Relaxed structures from a DFT study of an ordered alloy with Si on 1 of 8 Ge sites in Ge (Fd-3m); neutral Ge7Si cell of symmetry P-43m, in tension along [111]

They can include metastable forms, forms that only their symmetry keeps from distorting, and reference structures, such as a clean host or a free molecule. Many lattices were held, and may come from another functional.

The crystal with its guest (Ge7Si), relaxed in r2SCAN with its tensile strain held at 1% and its other strains free:
{"group": "R3m", "cell": {"a": 7.972, "c": 9.875}, "sites": [["Ge", "3a", 0, 0, 0.2465], ["Ge", "9b", 0, 0.5, 0.0005], ["Ge", "9b", 0.1687, 0.3373, 0.5839], ["Si", "3a", 0, 0, 0.0003]]}

The crystal with its guest (Ge7Si), relaxed in r2SCAN with its tensile strain held at 2.5% and its other strains free:
{"group": "R3m", "cell": {"a": 7.961, "c": 10.022}, "sites": [["Ge", "3a", 0, 0, 0.246], ["Ge", "9b", 0.0001, 0.5, 0.0011], ["Ge", "9b", 0.1686, 0.3373, 0.5834], ["Si", "3a", 0, 0, 0.0008]]}

The crystal with its guest (Ge7Si), relaxed in r2SCAN with its tensile strain held at 5% and its other strains free:
{"group": "R3m", "cell": {"a": 7.94, "c": 10.267}, "sites": [["Ge", "3a", 0, 0, 0.2449], ["Ge", "9b", 0.0003, 0.5001, 0.0019], ["Ge", "9b", 0.1685, 0.337, 0.5827], ["Si", "3a", 0, 0, 0.0011]]}

The crystal with its guest (Ge7Si), relaxed in r2SCAN with its tensile strain held at 7.5% and its other strains free:
{"group": "R3m", "cell": {"a": 7.924, "c": 10.511}, "sites": [["Ge", "3a", 0, 0, 0.2441], ["Ge", "9b", 0.0006, 0.5003, 0.0026], ["Ge", "9b", 0.1683, 0.3366, 0.5824], ["Si", "3a", 0, 0, 0.0012]]}

The crystal with its guest (Ge7Si), relaxed in r2SCAN with its tensile strain held at 10% and its other strains free:
{"group": "R3m", "cell": {"a": 7.906, "c": 10.755}, "sites": [["Ge", "3a", 0, 0, 0.2437], ["Ge", "9b", 0.0007, 0.5003, 0.003], ["Ge", "9b", 0.1683, 0.3367, 0.5821], ["Si", "3a", 0, 0, 0.0012]]}

The crystal with its guest (Ge7Si), relaxed in r2SCAN with its tensile strain held at 12.5% and its other strains free:
{"group": "R3m", "cell": {"a": 7.903, "c": 11.0}, "sites": [["Ge", "3a", 0, 0, 0.2434], ["Ge", "9b", 0.0008, 0.5004, 0.003], ["Ge", "9b", 0.1683, 0.3366, 0.5822], ["Si", "3a", 0, 0, 0.001]]}

The crystal with its guest (Ge7Si), relaxed in r2SCAN with its tensile strain held at 15% and its other strains free:
{"group": "R3m", "cell": {"a": 7.889, "c": 11.244}, "sites": [["Ge", "3a", 0, 0, 0.2434], ["Ge", "9b", 0.001, 0.5005, 0.003], ["Ge", "9b", 0.1683, 0.3366, 0.5823], ["Si", "3a", 0, 0, 0.0007]]}

The crystal with its guest (Ge7Si), relaxed in r2SCAN with its tensile strain held at 20% and its other strains free:
{"group": "R3m", "cell": {"a": 7.867, "c": 11.733}, "sites": [["Ge", "3a", 0, 0, 0.2452], ["Ge", "9b", 0.0014, 0.5007, 0.0015], ["Ge", "9b", 0.1681, 0.3363, 0.5841], ["Si", "3a", 0, 0, 0.998]]}

The crystal with its guest (Ge7Si), relaxed in r2SCAN with its tensile strain held at 17.5% and its other strains free:
{"group": "R3m", "cell": {"a": 7.879, "c": 11.489}, "sites": [["Ge", "3a", 0, 0, 0.2441], ["Ge", "9b", 0.0013, 0.5006, 0.0022], ["Ge", "9b", 0.1681, 0.3363, 0.5833], ["Si", "3a", 0, 0, 0.9994]]}

The crystal with its guest (Ge7Si), relaxed in r2SCAN with its tensile strain held at 22.5% and its other strains free:
{"group": "R3m", "cell": {"a": 7.871, "c": 11.978}, "sites": [["Ge", "3a", 0, 0, 0.2479], ["Ge", "9b", 0.0014, 0.5007, 0.9993], ["Ge", "9b", 0.1682, 0.3364, 0.5861], ["Si", "3a", 0, 0, 0.9958]]}

The crystal with its guest (Ge7Si), relaxed in PBEsol with its tensile strain held at 1% and its other strains free:
{"group": "R3m", "cell": {"a": 7.964, "c": 9.864}, "sites": [["Ge", "3a", 0, 0, 0.2465], ["Ge", "9b", 0.0001, 0.5, 0.0005], ["Ge", "9b", 0.1686, 0.3371, 0.5838], ["Si", "3a", 0, 0, 0.0003]]}

The crystal with its guest (Ge7Si), relaxed in PBEsol with its tensile strain held at 2.5% and its other strains free:
{"group": "R3m", "cell": {"a": 7.946, "c": 10.011}, "sites": [["Ge", "3a", 0, 0, 0.2456], ["Ge", "9b", 0.0002, 0.5001, 0.0013], ["Ge", "9b", 0.1685, 0.337, 0.5833], ["Si", "3a", 0, 0, 0.0007]]}

The crystal with its guest (Ge7Si), relaxed in PBEsol with its tensile strain held at 5% and its other strains free:
{"group": "R3m", "cell": {"a": 7.924, "c": 10.255}, "sites": [["Ge", "3a", 0, 0, 0.2445], ["Ge", "9b", 0.0004, 0.5002, 0.0023], ["Ge", "9b", 0.1684, 0.3369, 0.5824], ["Si", "3a", 0, 0, 0.0013]]}

The crystal with its guest (Ge7Si), relaxed in PBEsol with its tensile strain held at 7.5% and its other strains free:
{"group": "R3m", "cell": {"a": 7.911, "c": 10.499}, "sites": [["Ge", "3a", 0, 0, 0.2438], ["Ge", "9b", 0.0005, 0.5002, 0.003], ["Ge", "9b", 0.1684, 0.3369, 0.5819], ["Si", "3a", 0, 0, 0.0017]]}

The crystal with its guest (Ge7Si), relaxed in PBEsol with its tensile strain held at 10% and its other strains free:
{"group": "R3m", "cell": {"a": 7.879, "c": 10.743}, "sites": [["Ge", "3a", 0, 0, 0.2431], ["Ge", "9b", 0.0006, 0.5003, 0.0035], ["Ge", "9b", 0.1684, 0.3368, 0.5815], ["Si", "3a", 0, 0, 0.0019]]}

The crystal with its guest (Ge7Si), relaxed in PBEsol with its tensile strain held at 12.5% and its other strains free:
{"group": "R3m", "cell": {"a": 7.878, "c": 10.987}, "sites": [["Ge", "3a", 0, 0, 0.2429], ["Ge", "9b", 0.0008, 0.5004, 0.0036], ["Ge", "9b", 0.1684, 0.3368, 0.5815], ["Si", "3a", 0, 0, 0.0018]]}

The crystal with its guest (Ge7Si), relaxed in PBEsol with its tensile strain held at 15% and its other strains free:
{"group": "R3m", "cell": {"a": 7.856, "c": 11.231}, "sites": [["Ge", "3a", 0, 0, 0.2428], ["Ge", "9b", 0.0009, 0.5004, 0.0036], ["Ge", "9b", 0.1684, 0.3368, 0.5816], ["Si", "3a", 0, 0, 0.0016]]}

The crystal with its guest (Ge7Si), relaxed in PBEsol with its tensile strain held at 20% and its other strains free:
{"group": "R3m", "cell": {"a": 7.824, "c": 11.72}, "sites": [["Ge", "3a", 0, 0, 0.243], ["Ge", "9b", 0.0012, 0.5006, 0.0032], ["Ge", "9b", 0.1684, 0.3368, 0.5823], ["Si", "3a", 0, 0, 0.0007]]}

The crystal with its guest (Ge7Si), relaxed in PBEsol with its tensile strain held at 22.5% and its other strains free:
{"group": "R3m", "cell": {"a": 7.797, "c": 11.964}, "sites": [["Ge", "3a", 0, 0, 0.2434], ["Ge", "9b", 0.0014, 0.5007, 0.0026], ["Ge", "9b", 0.1685, 0.337, 0.583], ["Si", "3a", 0, 0, 0.9999]]}

The crystal with its guest (Ge7Si), relaxed in PBEsol with its tensile strain held at 17.5% and its other strains free:
{"group": "R3m", "cell": {"a": 7.841, "c": 11.475}, "sites": [["Ge", "3a", 0, 0, 0.243], ["Ge", "9b", 0.0011, 0.5005, 0.0032], ["Ge", "9b", 0.1683, 0.3367, 0.5821], ["Si", "3a", 0, 0, 0.0011]]}

The crystal with its guest (Ge7Si), relaxed in RPBE with its tensile strain held at 1% and its other strains free:
{"group": "R3m", "cell": {"a": 8.15, "c": 10.089}, "sites": [["Ge", "3a", 0, 0, 0.2461], ["Ge", "9b", 0.0001, 0.5, 0.0005], ["Ge", "9b", 0.1689, 0.3379, 0.5841], ["Si", "3a", 0, 0, 0.0003]]}

The crystal with its guest (Ge7Si), relaxed in RPBE with its tensile strain held at 2.5% and its other strains free:
{"group": "R3m", "cell": {"a": 8.145, "c": 10.238}, "sites": [["Ge", "3a", 0, 0, 0.2454], ["Ge", "9b", 0.0001, 0.5001, 0.001], ["Ge", "9b", 0.1689, 0.3378, 0.5836], ["Si", "3a", 0, 0, 0.0006]]}

The crystal with its guest (Ge7Si), relaxed in RPBE with its tensile strain held at 5% and its other strains free:
{"group": "R3m", "cell": {"a": 8.114, "c": 10.488}, "sites": [["Ge", "3a", 0, 0, 0.2443], ["Ge", "9b", 0.0003, 0.5001, 0.0019], ["Ge", "9b", 0.1689, 0.3377, 0.5829], ["Si", "3a", 0, 0, 0.0012]]}

The crystal with its guest (Ge7Si), relaxed in RPBE with its tensile strain held at 7.5% and its other strains free:
{"group": "R3m", "cell": {"a": 8.105, "c": 10.738}, "sites": [["Ge", "3a", 0, 0, 0.2437], ["Ge", "9b", 0.0004, 0.5002, 0.0025], ["Ge", "9b", 0.1688, 0.3377, 0.5825], ["Si", "3a", 0, 0, 0.0014]]}

The crystal with its guest (Ge7Si), relaxed in RPBE with its tensile strain held at 10% and its other strains free:
{"group": "R3m", "cell": {"a": 8.092, "c": 10.988}, "sites": [["Ge", "3a", 0, 0, 0.2432], ["Ge", "9b", 0.0006, 0.5003, 0.0028], ["Ge", "9b", 0.1688, 0.3376, 0.5823], ["Si", "3a", 0, 0, 0.0014]]}

The crystal with its guest (Ge7Si), relaxed in RPBE with its tensile strain held at 12.5% and its other strains free:
{"group": "R3m", "cell": {"a": 8.081, "c": 11.237}, "sites": [["Ge", "3a", 0, 0, 0.2431], ["Ge", "9b", 0.0007, 0.5004, 0.0028], ["Ge", "9b", 0.1688, 0.3376, 0.5825], ["Si", "3a", 0, 0, 0.001]]}

The crystal with its guest (Ge7Si), relaxed in RPBE with its tensile strain held at 15% and its other strains free:
{"group": "R3m", "cell": {"a": 8.069, "c": 11.487}, "sites": [["Ge", "3a", 0, 0, 0.2435], ["Ge", "9b", 0.001, 0.5005, 0.0023], ["Ge", "9b", 0.1688, 0.3376, 0.5831], ["Si", "3a", 0, 0, 0.0003]]}

The crystal with its guest (Ge7Si), relaxed in RPBE with its tensile strain held at 20% and its other strains free:
{"group": "R3m", "cell": {"a": 8.054, "c": 11.986}, "sites": [["Ge", "3a", 0, 0, 0.2449], ["Ge", "9b", 0.0017, 0.5008, 0.0002], ["Ge", "9b", 0.1688, 0.3375, 0.5855], ["Si", "3a", 0, 0, 0.9978]]}

The crystal with its guest (Ge7Si), relaxed in RPBE with its tensile strain held at 18.75% and its other strains free:
{"group": "R3m", "cell": {"a": 8.05, "c": 11.862}, "sites": [["Ge", "3a", 0, 0, 0.2439], ["Ge", "9b", 0.0013, 0.5006, 0.0016], ["Ge", "9b", 0.1688, 0.3376, 0.584], ["Si", "3a", 0, 0, 0.9991]]}

The crystal with its guest (Ge7Si), relaxed in RPBE with its tensile strain held at 17.5% and its other strains free:
{"group": "R3m", "cell": {"a": 8.059, "c": 11.737}, "sites": [["Ge", "3a", 0, 0, 0.2438], ["Ge", "9b", 0.0011, 0.5006, 0.0018], ["Ge", "9b", 0.1688, 0.3377, 0.5837], ["Si", "3a", 0, 0, 0.9996]]}
